Relaxed point defects in Ba13Bi14Au14 (P-3m1)

Each is one defect in a periodic cell, named by the atoms that it adds and removes. Nearby atoms may have rearranged, and its site needn't be the most stable one. Unless it was free, the lattice is the bulk crystal's, which may come from another functional.

One Ba vacancy (Au42Ba38Bi42), relaxed in r2SCAN:
122
Lattice="-7.3775 -4.2594 0 7.3775 -4.2594 0 0 0 64.4256" pbc="T T T"
Bi -0.155 -5.768 2.353
Au -5.072 -2.928 2.354
Au -0.154 -2.928 2.354
Au 4.764 -2.928 2.354
Bi -2.614 -1.509 2.353
Bi 2.304 -1.509 2.353
Ba -2.684 -4.389 4.725
Ba 2.234 -4.389 4.725
Ba -0.225 -0.13 4.725
Au -0.294 -5.849 7.091
Bi -5.212 -3.009 7.089
Bi -0.293 -3.009 7.089
Bi 4.625 -3.009 7.089
Au -2.753 -1.589 7.091
Au 2.165 -1.589 7.091
Ba -2.828 -4.472 9.464
Ba 2.09 -4.472 9.464
Ba -0.369 -0.213 9.464
Bi -0.442 -5.934 11.826
Au -5.36 -3.094 11.83
Au -0.442 -3.094 11.83
Au 4.477 -3.094 11.83
Bi -2.902 -1.675 11.826
Bi 2.017 -1.675 11.826
Ba -2.973 -4.556 14.206
Ba 1.946 -4.556 14.206
Ba -0.514 -0.296 14.206
Au -0.583 -6.015 16.569
Bi -5.5 -3.175 16.564
Bi -0.582 -3.175 16.565
Bi 4.337 -3.175 16.565
Au -3.042 -1.756 16.569
Au 1.877 -1.756 16.569
Ba -3.12 -4.641 18.951
Ba 1.798 -4.64 18.951
Ba -0.659 -0.38 18.952
Bi -0.732 -6.102 21.309
Au -5.65 -3.262 21.313
Au -0.731 -3.261 21.311
Au 4.188 -3.262 21.311
Bi -3.192 -1.843 21.301
Bi 1.727 -1.842 21.309
Ba -3.262 -4.726 23.72
Ba 1.653 -4.721 23.72
Ba -0.823 -0.475 23.722
Au -0.888 -6.073 25.986
Au -3.427 -1.979 26.004
Au 1.674 -1.992 25.986
Bi -5.878 -3.394 26.099
Bi 4.126 -3.409 26.176
Bi -0.889 -3.241 26.176
Ba 1.457 -4.861 28.399
Ba -3.482 -4.827 28.399
Au -5.833 -3.367 30.544
Au -1.114 -3.763 30.554
Au 3.561 -3.342 30.554
Bi -1.136 -6.585 30.687
Bi 1.107 -1.95 30.687
Bi -3.403 -1.964 30.796
Bi -1.619 -6.618 33.617
Bi 0.836 -2.352 33.617
Bi -4.09 -2.361 33.658
Au -4.093 -5.21 33.907
Au 0.819 -5.199 33.907
Au -1.634 -0.943 33.986
Ba -6.603 -3.812 36.001
Ba -1.681 -3.821 35.996
Ba 3.228 -3.804 35.996
Au -1.754 -6.693 38.338
Au -4.214 -2.433 38.34
Au 0.704 -2.432 38.338
Bi -4.214 -5.272 38.374
Bi 0.704 -5.272 38.374
Bi -1.756 -1.014 38.372
Ba -6.744 -3.893 40.737
Ba -1.825 -3.892 40.737
Ba 3.094 -3.894 40.737
Bi -1.893 -6.772 43.098
Au -4.354 -5.353 43.098
Au 0.565 -5.353 43.098
Bi -4.353 -2.513 43.098
Bi 0.566 -2.513 43.098
Au -1.894 -1.094 43.098
Ba -6.887 -3.976 45.47
Ba -1.968 -3.976 45.47
Ba 2.95 -3.976 45.47
Au -2.041 -6.857 47.835
Bi -4.501 -5.438 47.834
Bi 0.417 -5.438 47.834
Au -4.5 -2.598 47.835
Au 0.418 -2.598 47.835
Bi -2.042 -1.179 47.834
Ba -7.03 -4.058 50.205
Ba -2.111 -4.058 50.205
Ba 2.807 -4.058 50.205
Bi -2.18 -6.937 52.569
Au -4.64 -5.518 52.57
Au 0.278 -5.518 52.57
Bi -4.639 -2.678 52.569
Bi 0.279 -2.678 52.569
Au -2.181 -1.259 52.57
Ba -7.173 -4.141 54.94
Ba -2.254 -4.141 54.94
Ba 2.664 -4.141 54.94
Au -2.327 -7.022 57.307
Bi -4.787 -5.603 57.306
Bi 0.131 -5.603 57.306
Au -4.786 -2.763 57.307
Au 0.132 -2.763 57.307
Bi -2.328 -1.344 57.306
Ba -7.316 -4.223 59.676
Ba -2.397 -4.223 59.676
Ba 2.521 -4.223 59.676
Au -0.008 -5.683 62.042
Bi -4.925 -2.843 62.042
Bi -0.007 -2.843 62.042
Bi 4.912 -2.843 62.042
Au -2.467 -1.424 62.042
Au 2.452 -1.424 62.042
Ba -2.541 -4.306 64.413
Ba 2.378 -4.306 64.413
Ba -0.081 -0.047 64.413
